Relaxed surfaces of Y2Ni2O7 (Fd-3m)

Miller indices refer to the conventional cell with roughly a = 10.0 Å. A slab's termination, or an adsorbate's site, needn't be the most stable one. Unless it was free, the lattice is the bulk crystal's, which may come from another functional.

A (210) slab (20 Ni, 70 O and 20 Y atoms), relaxed in r2SCAN+U with the first 40 atoms held:
110
Lattice="9.8104 0 0 -4.9052 10.9683 0 0 0 26.2683" pbc="T T F"
O 1.226 1.85 11.08
O 8.584 1.236 11.284
O -1.684 7.129 11.489
O 1.226 7.129 11.489
O 4.137 7.129 11.489
O 3.679 2.055 11.694
O 6.131 1.441 11.898
Y 2.453 0 12.037
Ni 7.358 0 12.037
Y 0 5.484 12.037
Ni 4.905 5.484 12.037
O 3.679 9.528 12.176
O -3.679 8.914 12.381
O -1.226 3.839 12.586
O 1.684 3.839 12.586
O 5.674 3.839 12.586
O 1.226 9.733 12.79
O -1.226 9.118 12.995
Y 0 2.194 13.134
Ni 4.905 2.194 13.134
Ni -2.453 7.678 13.134
Y 2.453 7.678 13.134
O 6.131 6.237 13.273
O 3.679 5.623 13.478
O 1.226 0.548 13.683
O 4.137 0.548 13.683
O 8.126 0.548 13.683
O -1.226 6.442 13.887
O 1.226 5.828 14.092
Ni 2.453 4.387 14.231
Y 7.358 4.387 14.231
Ni 0 9.872 14.231
Y 4.905 9.872 14.231
O 3.679 2.947 14.37
O 6.131 2.333 14.575
O -3.221 8.226 14.779
O 0.769 8.226 14.779
O 3.679 8.226 14.779
O 1.226 3.151 14.984
O 8.584 2.537 15.189
O 3.796 10.132 7.674
Y 4.931 7.737 7.898
O 3.585 0.702 8.03
O 3.697 6.156 7.99
O 0.743 5.568 8.056
O 1.011 0.7 8.232
O 6.453 6.247 8.2
Ni 2.268 1.848 8.489
O 8.466 0.223 8.557
Y -2.452 9.924 8.78
Y 5.009 4.594 8.905
O 1.285 8.49 8.922
Ni 0.031 4.351 8.969
O 6.137 2.809 9.121
O -1.379 7.945 9.088
Ni 2.524 9.763 9.063
O -0.672 2.682 9.267
O 3.329 3.026 9.284
Y 2.2 6.526 9.533
O 3.645 8.495 9.633
Ni 0.003 1.027 9.815
Y 4.861 1.269 9.818
Ni -2.507 6.69 9.842
O 6.095 8.078 9.758
O -1.277 5.11 9.985
O 1.235 4.55 10.273
O -4.134 10.386 10.385
O -1.238 10.457 10.376
O 1.605 10.482 10.407
O 6.158 5.358 10.643
Y 7.435 3.19 10.781
O 3.654 4.826 10.832
Y -0.049 8.737 10.869
Ni 2.515 3.338 10.98
Ni 4.905 8.761 11.019
Ni 7.291 1.081 15.335
Y 2.515 1.159 15.346
Ni 0.015 6.609 15.282
Y 4.97 6.582 15.291
O 1.229 10.57 15.448
O -1.218 10.079 15.635
O 3.33 4.866 15.803
O -0.79 4.977 15.817
O 6.267 4.988 16.088
O 3.623 10.801 16.118
O -3.627 10.271 16.209
Ni -0.065 3.363 16.402
Ni -2.362 8.85 16.409
O -1.106 7.482 16.51
Y 2.264 8.663 16.507
Y 5.073 3.213 16.591
O 1.27 6.628 16.676
O 6.453 1.563 16.925
O 0.656 1.747 17.098
O 6.274 7.564 17.24
Ni 0.062 0.003 17.323
O 3.569 1.654 17.279
Ni 2.49 5.437 17.271
O 3.673 6.91 17.334
O 1.156 4.219 17.532
Y -2.041 5.753 17.474
Y 0.039 10.74 17.477
O -1.762 9.501 17.979
Ni 4.826 8.052 18.1
O -1.156 3.747 18.164
O 3.601 4.248 18.245
O 1.51 9.514 18.215
O 7.294 3.74 18.431
Y 2.196 2.679 18.494
O 4.992 9.712 18.475

A (211) slab (24 Ni, 84 O and 24 Y atoms), relaxed in r2SCAN+U with the first 50 atoms held:
132
Lattice="6.937 0 0 0 16.9921 0 0 0 28.0627" pbc="T T F"
Ni 1.734 5.664 12.029
Y 5.203 5.664 12.029
O 1.734 12.036 12.029
Y 1.734 14.16 12.029
Ni 5.203 14.16 12.029
O 1.734 16.284 12.029
O 5.203 3.276 12.403
O 5.203 16.02 12.403
O 0.324 4.692 12.843
O 3.145 4.692 12.843
O 0.324 8.94 12.843
O 3.145 8.94 12.843
Ni 0 2.832 13.03
Ni 3.468 2.832 13.03
Y 0 11.328 13.03
Y 3.468 11.328 13.03
O 3.792 0.972 13.217
O 6.613 0.972 13.217
O 3.792 13.716 13.217
O 6.613 13.716 13.217
O 1.734 2.388 13.658
O 1.734 6.636 13.658
Y 1.734 0 14.031
Ni 5.203 0 14.031
O 5.203 6.372 14.031
Ni 1.734 8.496 14.031
Y 5.203 8.496 14.031
O 5.203 10.62 14.031
O 1.734 10.356 14.405
O 1.734 14.604 14.405
O 3.792 3.276 14.846
O 6.613 3.276 14.846
O 3.792 16.02 14.846
O 6.613 16.02 14.846
Y 0 5.664 15.033
Y 3.468 5.664 15.033
Ni 0 14.16 15.033
Ni 3.468 14.16 15.033
O 0.324 8.052 15.219
O 3.145 8.052 15.219
O 0.324 12.3 15.219
O 3.145 12.3 15.219
O 5.203 0.972 15.66
O 5.203 13.716 15.66
O 1.734 0.708 16.034
Y 1.734 2.832 16.034
Ni 5.203 2.832 16.034
O 1.734 4.956 16.034
Ni 1.734 11.328 16.034
Y 5.203 11.328 16.034
O 5.203 1.64 7.478
O 5.203 6.243 7.593
Y 5.203 16.644 7.792
O 1.734 6.371 7.925
O 1.734 10.513 7.889
Y 1.734 8.513 8.244
O 0.337 15.669 8.216
O 3.132 15.669 8.216
Ni 5.203 7.735 8.387
O 5.203 14.378 8.468
Ni 1.734 16.657 8.532
O 0.381 3.276 8.853
O 3.087 3.276 8.853
Y 0.108 5.423 9.004
Y 3.36 5.423 9.004
Ni 3.549 14.088 9.143
Ni 6.857 14.088 9.143
O 3.803 8.288 9.21
O 6.602 8.288 9.21
Y 5.203 2.636 9.416
O 3.845 12.345 9.417
O 6.56 12.345 9.417
O 1.734 13.725 9.649
O 1.734 0.961 9.725
O 5.203 0.414 9.83
Y 1.734 11.377 9.801
O 5.203 4.841 9.994
Ni 1.734 2.866 10.078
Ni 5.203 11.432 10.197
O 1.734 4.69 10.446
O 1.734 8.984 10.456
O 3.795 14.681 10.843
O 6.611 14.681 10.843
O 3.793 10.377 10.859
O 6.612 10.377 10.859
Ni 3.471 8.518 11.061
Ni 6.934 8.518 11.061
Y 3.512 0.143 11.157
Y 6.894 0.143 11.157
O 0.284 2.391 11.223
O 3.184 2.391 11.223
O 0.326 6.64 11.161
O 3.142 6.64 11.161
O 5.203 8.047 11.647
O 5.203 12.322 11.75
O 5.203 8.932 16.269
O 5.203 4.687 16.365
O 0.292 14.558 16.819
O 3.176 14.558 16.819
O 0.289 10.361 16.897
O 3.18 10.361 16.897
Ni 3.528 8.536 16.985
Ni 6.878 8.536 16.985
O 3.843 2.327 17.224
O 6.562 2.327 17.224
O 3.778 6.664 17.226
O 6.628 6.664 17.226
Y 0.038 16.879 17.191
Y 3.43 16.879 17.191
O 1.734 8.21 17.744
O 1.734 12.188 17.675
Ni 5.203 5.616 17.925
Y 1.734 5.971 18.043
O 5.203 12.022 18.002
Ni 1.734 14.049 17.972
Y 5.203 14.202 18.139
O 5.203 16.332 18.231
O 1.734 3.712 18.325
O 1.734 15.88 18.306
O 4.507 8.971 18.679
O 5.898 8.971 18.679
Ni 0.155 3.051 18.783
Ni 3.314 3.051 18.783
O 3.898 4.734 18.82
O 6.508 4.734 18.82
Y 3.564 11.402 19.14
Y 6.842 11.402 19.14
O 0.296 13.568 19.145
O 3.173 13.568 19.145
O 1.033 1.469 19.182
O 2.435 1.469 19.182
O 5.203 11.231 20.44

A (311) slab (16 Ni, 56 O and 16 Y atoms), relaxed in r2SCAN+U with the first 31 atoms held:
88
Lattice="6.937 0 0 -3.4685 11.5037 0 0 0 26.8063" pbc="T T F"
O 5.203 1.764 11.347
O -0.324 7.613 11.899
O 3.792 7.613 11.899
Y 0 5.229 12.131
Y 3.468 5.229 12.131
Ni -1.734 10.981 12.131
Y 1.734 10.981 12.131
O 0.324 2.845 12.363
O 3.145 2.845 12.363
O 1.734 8.694 12.915
O -0.324 10.165 13.102
O 3.792 10.165 13.102
O 5.203 4.706 13.24
O 1.734 0.718 13.566
Ni 1.734 2.614 13.61
Y 5.203 2.614 13.61
Ni 0 8.366 13.61
Ni 3.468 8.366 13.61
O 1.734 4.511 13.654
O 5.203 0.523 13.98
O 0.324 6.568 14.118
O 3.145 6.568 14.118
O -1.734 8.039 14.305
O 0.324 2.384 14.857
O 3.145 2.384 14.857
Y 0 0 15.089
Y 3.468 0 15.089
Y -1.734 5.752 15.089
Ni 1.734 5.752 15.089
O 0.324 9.119 15.321
O 3.145 9.119 15.321
O 5.203 3.031 7.75
O -1.734 11.115 7.82
O 1.734 11.073 7.844
Y 1.734 1.613 7.853
O -0.251 5.038 7.971
O 3.719 5.038 7.971
Ni 5.203 1.378 8.126
O 1.734 6.873 8.533
Ni -0.193 6.677 8.696
Ni 3.661 6.677 8.696
O -0.103 1.376 8.92
O 3.571 1.376 8.92
Ni 5.203 4.364 8.943
Y 1.734 4.678 9.11
Y -0.014 10.532 9.118
Y 3.482 10.532 9.118
O -0.334 8.318 9.42
O 3.802 8.318 9.42
O -1.734 6.249 9.728
O 1.734 2.489 9.992
O -0.367 3.881 10.174
O 3.836 3.881 10.174
O 1.734 9.978 10.272
Ni 0.028 2.111 10.689
Ni 3.441 2.111 10.689
Y 1.734 7.889 10.682
Ni -1.734 8.042 10.661
O -1.734 9.843 10.723
O 1.734 5.69 10.977
O 0.333 0.304 11.155
O 3.136 0.304 11.155
O 5.203 3.452 15.732
O 0.307 4.949 16.049
O 3.161 4.949 16.049
O -1.734 11.107 16.306
Ni -0.041 3.161 16.494
Ni 3.509 3.161 16.494
O 1.734 6.928 16.493
Ni 1.734 8.775 16.558
O 1.734 10.727 16.567
Y -1.734 8.979 16.909
O -0.325 1.397 17.03
O 3.794 1.397 17.03
O -1.734 6.747 17.083
O 1.734 2.948 17.244
O 0.351 8.479 17.766
O 3.118 8.479 17.766
Ni 5.203 0.433 17.914
Y 0.169 6.222 18.009
Y 3.299 6.222 18.009
O -1.044 3.953 18.109
O 4.513 3.953 18.109
Y 1.734 0.775 18.168
O -1.734 10.218 18.854
O 0.34 11.434 18.89
O 3.129 11.434 18.89
O 1.734 5.712 19.245

A (511) slab (24 Ni, 84 O and 24 Y atoms), relaxed in r2SCAN+U with the first 47 atoms held:
132
Lattice="6.937 0 0 -3.4685 18.0228 0 0 0 26.6281" pbc="T T F"
O -0.324 13.706 11.426
O 3.792 13.706 11.426
O 1.734 5.006 11.514
Ni 0 1.335 11.75
Ni 3.468 1.335 11.75
Ni -1.734 10.346 11.75
Y 1.734 10.346 11.75
O 1.734 15.687 11.986
O -0.324 6.987 12.074
O 3.792 6.987 12.074
O -1.734 15.562 12.427
O 5.203 1.126 12.49
O -3.145 17.667 12.546
O -0.324 17.667 12.546
Y 0 4.673 12.694
Y 3.468 4.673 12.694
Ni -1.734 13.684 12.694
Y 1.734 13.684 12.694
O -0.324 9.701 12.842
O 3.792 9.701 12.842
O 1.734 8.219 12.899
O -1.734 11.806 12.962
O 0.324 2.359 13.314
O 3.145 2.359 13.314
O 1.734 11.681 13.402
Ni 0 8.01 13.638
Ni 3.468 8.01 13.638
Ni -1.734 17.022 13.638
Y 1.734 17.022 13.638
O 5.203 4.339 13.874
O -0.324 13.662 13.962
O 3.792 13.662 13.962
O 1.734 4.214 14.315
O 0.324 6.319 14.434
O 3.145 6.319 14.434
O 5.203 7.801 14.378
Ni 1.734 2.336 14.582
Y 5.203 2.336 14.582
Y 0 11.348 14.582
Y 3.468 11.348 14.582
O -3.145 16.376 14.73
O -0.324 16.376 14.73
O 1.734 0.458 14.85
O 1.734 14.894 14.787
O 0.324 9.034 15.202
O 3.145 9.034 15.202
O 5.203 0.334 15.29
O -1.807 9.423 7.635
O 3.841 0.038 7.846
O 1.487 2.248 8.113
O 1.713 10.892 8.09
Y -1.654 14.378 8.053
O 0.579 11.705 8.235
O 3.242 13.693 8.347
Ni -0.117 5.84 8.393
Ni 3.492 5.846 8.388
O 1.687 5.863 8.639
Ni 1.93 14.841 8.603
Y 1.945 0.431 8.844
O 5.026 2.08 8.799
O -0.443 4.223 8.797
O 3.828 4.242 8.82
Y 3.539 9.536 8.909
Y -0.151 9.598 8.868
O 0.296 14.307 9.027
Ni 5.05 0.33 9.125
O -1.645 12.608 9.167
O -1.845 16.113 9.281
O 1.797 16.445 9.358
O -0.387 7.117 9.531
O 3.806 7.114 9.532
Y 1.668 3.549 9.687
Ni 5.175 3.542 9.921
Ni 0.078 12.606 9.919
Ni 3.555 12.588 9.866
O 1.692 8.991 10
O 6.626 0.346 10.173
O 3.723 0.222 10.297
O 5.183 8.928 10.53
O 1.799 12.472 10.602
O -0.268 10.972 10.689
O 3.798 10.961 10.664
Y 1.714 7.045 10.846
Ni 5.194 7.045 10.844
Y -0.043 15.955 10.786
Y 3.531 16.175 10.895
O 1.741 1.523 10.986
O -0.344 2.995 10.993
O 3.772 2.994 10.988
O 5.202 5.141 11.081
Ni 1.724 5.686 15.48
Y 5.183 5.72 15.46
Ni -0.041 14.648 15.49
Ni 3.513 14.671 15.511
O 3.161 2.244 15.841
O 0.318 2.276 15.893
O -1.757 11.035 15.851
O 1.781 10.862 16.227
O 3.186 12.998 16.199
O -1.724 14.331 16.229
O 0.346 12.912 16.267
O 5.172 3.718 16.54
O 0.326 5.053 16.507
Ni 1.751 9.011 16.456
Y 5.189 8.992 16.454
Y -3.455 18.001 16.6
Y -0.027 18.009 16.58
O 3.088 5.116 16.659
O 1.636 7.124 16.737
O 0.038 15.741 17.033
Ni 3.449 3.363 17.236
Ni 1.869 12.448 17.328
O 3.383 15.474 17.265
Ni -0.063 3.438 17.354
O 5.188 6.932 17.388
Y -1.697 12.356 17.496
O 3.197 8.816 17.722
O 0.304 8.92 17.843
Ni 1.634 15.618 17.793
O 1.747 17.389 17.809
O -1.733 17.593 17.897
O 5.809 1.919 18.024
O 1.798 3.206 18.032
Y 3.27 6.787 18.117
O -0.548 10.024 18.141
Y 0.068 6.341 18.222
O 4.519 2.128 18.312
Y -1.665 15.555 18.253
O 3.278 12.095 18.404
O 1.281 13.903 18.446
O -0.49 4.501 18.837
O -0.119 13.709 18.775

A (511) slab (24 Ni, 84 O and 24 Y atoms), relaxed in r2SCAN+U with the first 47 atoms held:
132
Lattice="6.937 0 0 -3.4685 18.0228 0 0 0 26.6281" pbc="T T F"
O -0.324 13.706 11.426
O 3.792 13.706 11.426
O 1.734 5.006 11.514
Ni 0 1.335 11.75
Ni 3.468 1.335 11.75
Ni -1.734 10.346 11.75
Y 1.734 10.346 11.75
O 1.734 15.687 11.986
O -0.324 6.987 12.074
O 3.792 6.987 12.074
O -1.734 15.562 12.427
O 5.203 1.126 12.49
O -3.145 17.667 12.546
O -0.324 17.667 12.546
Y 0 4.673 12.694
Y 3.468 4.673 12.694
Ni -1.734 13.684 12.694
Y 1.734 13.684 12.694
O -0.324 9.701 12.842
O 3.792 9.701 12.842
O 1.734 8.219 12.899
O -1.734 11.806 12.962
O 0.324 2.359 13.314
O 3.145 2.359 13.314
O 1.734 11.681 13.402
Ni 0 8.01 13.638
Ni 3.468 8.01 13.638
Ni -1.734 17.022 13.638
Y 1.734 17.022 13.638
O 5.203 4.339 13.874
O -0.324 13.662 13.962
O 3.792 13.662 13.962
O 1.734 4.214 14.315
O 0.324 6.319 14.434
O 3.145 6.319 14.434
O 5.203 7.801 14.378
Ni 1.734 2.336 14.582
Y 5.203 2.336 14.582
Y 0 11.348 14.582
Y 3.468 11.348 14.582
O -3.145 16.376 14.73
O -0.324 16.376 14.73
O 1.734 0.458 14.85
O 1.734 14.894 14.787
O 0.324 9.034 15.202
O 3.145 9.034 15.202
O 5.203 0.334 15.29
O -1.804 9.425 7.636
O 3.841 0.036 7.844
O 1.491 2.249 8.111
O 1.719 10.897 8.096
Y -1.653 14.38 8.053
O 0.582 11.706 8.237
O 3.242 13.695 8.348
Ni -0.114 5.841 8.391
Ni 3.495 5.847 8.388
O 1.691 5.864 8.639
Ni 1.929 14.842 8.604
Y 1.946 0.434 8.844
O 5.027 2.08 8.798
O -0.444 4.225 8.796
O 3.827 4.241 8.82
Y 3.545 9.529 8.914
Y -0.148 9.597 8.868
O 0.296 14.308 9.026
Ni 5.05 0.331 9.122
O -1.646 12.609 9.169
O -1.845 16.112 9.281
O 1.796 16.444 9.357
O -0.385 7.118 9.529
O 3.806 7.118 9.532
Y 1.668 3.55 9.686
Ni 5.174 3.542 9.919
Ni 0.079 12.607 9.919
Ni 3.556 12.592 9.869
O 1.693 8.991 10.001
O 6.626 0.346 10.171
O 3.724 0.222 10.297
O 5.188 8.928 10.531
O 1.799 12.475 10.603
O -0.267 10.972 10.689
O 3.796 10.962 10.665
Y 1.715 7.044 10.846
Ni 5.195 7.046 10.843
Y -0.044 15.958 10.787
Y 3.53 16.181 10.894
O 1.741 1.523 10.985
O -0.344 2.995 10.993
O 3.772 2.994 10.988
O 5.201 5.144 11.08
Ni 1.723 5.688 15.482
Y 5.181 5.719 15.461
Ni -0.032 14.644 15.488
Ni 3.505 14.668 15.501
O 3.16 2.241 15.838
O -1.754 11.033 15.846
O 0.317 2.277 15.889
O 1.789 10.877 16.231
O 3.181 12.997 16.183
O -1.727 14.338 16.233
O 0.343 12.916 16.279
Y 5.192 8.99 16.446
O 5.17 3.719 16.539
O 0.325 5.053 16.509
Ni 1.751 9.02 16.461
Y -3.461 18.01 16.601
Y -0.02 18.019 16.587
O 3.086 5.122 16.669
O 1.631 7.132 16.741
O 0.091 15.73 17.018
Ni 3.448 3.364 17.235
O 3.328 15.497 17.212
Ni 1.868 12.462 17.33
Ni -0.064 3.436 17.351
O 5.188 6.935 17.389
Y -1.675 12.32 17.522
O 3.197 8.827 17.723
O 0.294 8.939 17.846
Ni 1.619 15.63 17.928
O 1.748 17.389 17.874
O -1.732 17.567 17.873
O 5.816 1.906 18.007
O 1.796 3.197 18.029
Y 3.268 6.796 18.117
O -0.558 10.048 18.138
Y 0.065 6.338 18.225
Y -1.683 15.527 18.203
O 4.517 2.099 18.289
O 3.289 12.143 18.408
O 1.241 13.876 18.521
O -0.492 4.498 18.835
O -0.183 13.732 18.795

A (210) slab (20 Ni, 70 O and 20 Y atoms), relaxed in r2SCAN+U with the first 40 atoms held:
110
Lattice="9.8104 0 0 -4.9052 10.9683 0 0 0 26.0636" pbc="T T F"
O -1.226 4.248 11.145
O 1.226 3.634 11.35
Ni 2.453 2.194 11.489
Y 7.358 2.194 11.489
Ni 0 7.678 11.489
Y 4.905 7.678 11.489
O 3.679 0.753 11.628
O 6.131 0.139 11.833
O 0.769 6.033 12.037
O 3.679 6.033 12.037
O 6.589 6.033 12.037
O 1.226 0.958 12.242
O 8.584 0.344 12.447
Ni 0 4.387 12.586
Y 4.905 4.387 12.586
Y -2.453 9.872 12.586
Ni 2.453 9.872 12.586
O 1.226 8.431 12.725
O -1.226 7.817 12.929
O -0.769 2.742 13.134
O 3.221 2.742 13.134
O 6.131 2.742 13.134
O 3.679 8.636 13.339
O 6.131 8.022 13.544
Ni 0 1.097 13.683
Y 4.905 1.097 13.683
Ni -2.453 6.581 13.683
Y 2.453 6.581 13.683
O -1.226 5.14 13.822
O 1.226 4.526 14.026
O -4.137 10.42 14.231
O -1.226 10.42 14.231
O 1.684 10.42 14.231
O 6.131 5.345 14.436
O 3.679 4.731 14.64
Ni 2.453 3.291 14.779
Y 7.358 3.291 14.779
Y 0 8.775 14.779
Ni 4.905 8.775 14.779
O 1.226 1.85 14.918
O -1.287 8.11 7.372
O 5.533 7.864 7.565
O 1.78 8.179 7.789
O 6.186 2.996 7.99
O 3.774 2.367 8.223
Y 6.901 0.856 8.269
Y 0.073 6.81 8.285
O -3.565 10.87 8.341
Ni 4.989 6.547 8.462
Ni 2.681 1.1 8.614
O 1.191 4.935 8.567
O 3.454 10.089 8.567
O 4.31 4.891 8.766
O -1.653 5.019 8.795
Y -2.606 8.854 8.82
O -1.186 10.757 9.062
O 1.091 10.09 9.25
Ni 4.977 3.233 9.323
Y -0.103 3.501 9.385
Ni 2.39 8.806 9.352
O 3.696 7.297 9.492
O 8.449 1.697 9.573
O 6.227 6.766 9.705
O 1.648 1.758 9.877
O 5.659 1.579 9.957
O 1.269 7.491 10.135
Y 2.541 5.374 10.182
Y 4.843 10.933 10.16
O -1.212 6.971 10.251
Ni -2.39 5.492 10.402
Ni -0.012 10.896 10.481
O 6.174 4.046 10.562
O 3.698 3.413 10.765
O -3.654 9.335 10.822
O -0.766 9.302 11.013
O 3.219 9.34 10.981
O 8.563 1.25 15.087
O -1.608 7.091 15.282
O 4.112 7.139 15.301
O 1.253 7.127 15.43
O 3.688 2.061 15.536
O 6.169 1.447 15.781
Ni 4.907 5.539 15.813
Ni 7.403 0.002 15.878
Y 2.528 0.125 15.968
O 3.675 9.475 16.003
Y -0.051 5.519 16.175
O 5.657 3.913 16.299
O -3.683 8.939 16.265
O 1.593 3.763 16.426
O -1.352 3.796 16.718
Y -0.058 2.061 16.787
Ni -2.453 7.597 16.803
O -1.241 9.025 16.826
O 1.397 9.675 16.796
Y 2.575 7.514 16.947
Ni 4.929 2.328 17.009
O 6.003 6.406 17.051
O 3.865 5.704 17.363
O 8.293 0.48 17.503
O 4.321 0.722 17.644
O 1.222 0.519 17.685
Ni 2.664 4.458 17.681
O -1.446 6.424 17.735
Ni -0.06 10.074 17.659
Y 4.832 9.945 17.8
O 1.449 5.869 17.868
Y 6.866 4.592 17.986
O 3.657 3.135 18.07
O 6.059 2.658 18.419
